Relaxed surfaces of TbNbO4 (I41/amd)

Miller indices refer to the conventional cell with roughly a = 7.3 Å, c = 6.6 Å. A slab's termination, or an adsorbate's site, needn't be the most stable one. Unless it was free, the lattice is the bulk crystal's, which may come from another functional.

A (100) slab (6 Nb, 24 O and 6 Tb atoms), relaxed in r2SCAN:
36
Lattice="6.6568 0 0 0 7.2795 0 0 0 25.4338" pbc="T T F"
O 2.777 1.82 7.796
O 3.88 5.46 7.796
O 5.403 0.449 8.956
Nb 4.127 1.82 8.996
O 5.403 3.191 8.956
O 1.253 4.089 8.956
Nb 2.53 5.46 8.996
O 1.253 6.83 8.956
Tb 0.859 1.82 9.144
Tb 5.797 5.46 9.144
O 3.001 1.82 10.48
O 3.656 5.46 10.48
O 0.407 1.82 11.336
O 6.249 5.46 11.336
O 4.633 0.429 12.717
Tb 2.528 1.82 12.717
Nb 5.834 1.82 12.717
O 4.633 3.211 12.717
O 2.024 4.069 12.717
Nb 0.823 5.46 12.717
Tb 4.129 5.46 12.717
O 2.024 6.85 12.717
O 0.407 1.82 14.097
O 6.249 5.46 14.097
O 3.001 1.82 14.953
O 3.656 5.46 14.953
Tb 0.859 1.82 16.289
Tb 5.797 5.46 16.289
Nb 4.127 1.82 16.438
Nb 2.53 5.46 16.438
O 5.403 0.449 16.478
O 5.403 3.191 16.478
O 1.253 4.089 16.478
O 1.253 6.83 16.478
O 2.777 1.82 17.638
O 3.88 5.46 17.638

A (310) slab (10 Nb, 40 O and 10 Tb atoms), relaxed in r2SCAN:
60
Lattice="6.6568 0 0 -3.3284 11.5099 0 0 0 28.3708" pbc="T T F"
O -0.81 8.475 7.943
O 2.181 9.623 8.294
O 0.456 4.642 8.941
Nb 0.762 8.638 8.915
Tb 3.927 8.433 9.052
O 1.891 7.163 9.294
O 4.456 6.323 9.575
Nb -0.854 5.092 10.084
O 6.064 1.216 10.164
Tb 2.393 5.132 10.224
O 4.569 3.774 10.524
O 0.116 9.242 10.518
O 2.05 2.933 10.73
O 3.77 9.304 11.077
Nb 0.769 1.674 11.262
Tb 4.149 1.726 11.419
O 0.296 5.579 11.467
O 2.06 0.374 11.665
O 1.308 11.143 12.219
O 2.903 5.878 12.272
Nb 2.507 9.762 12.406
Tb -0.785 9.816 12.498
O -0.318 2.213 12.662
O 1.358 8.457 12.988
O -1.287 7.631 13.129
O 3.703 2.481 13.462
Tb 0.802 6.322 13.587
Nb 4.156 6.319 13.569
O -2.914 10.19 13.7
O -1.306 5.001 14.017
O 1.306 4.206 14.354
O -0.415 10.528 14.671
Tb -0.802 2.886 14.784
Nb 2.5 2.888 14.801
O 2.954 6.727 14.908
O 1.287 1.576 15.242
O 5.299 0.751 15.383
O 0.318 6.995 15.709
Tb -2.543 10.902 15.873
Nb 0.821 10.956 15.964
O 3.754 3.33 16.099
O 2.021 9.575 16.152
O -2.06 8.834 16.706
O -0.296 3.629 16.904
Tb 2.508 7.482 16.952
Nb -0.769 7.534 17.109
O -0.441 11.414 17.294
O 4.606 6.275 17.641
O 2.088 5.434 17.847
O 3.212 11.476 17.853
Tb 4.264 4.076 18.147
O 0.592 7.992 18.207
Nb 0.854 4.116 18.286
O 2.201 2.884 18.795
O 4.766 2.045 19.077
Tb 2.73 0.775 19.319
O -0.456 4.566 19.43
Nb 5.895 0.57 19.455
O 1.147 11.095 20.077
O 0.81 0.733 20.428
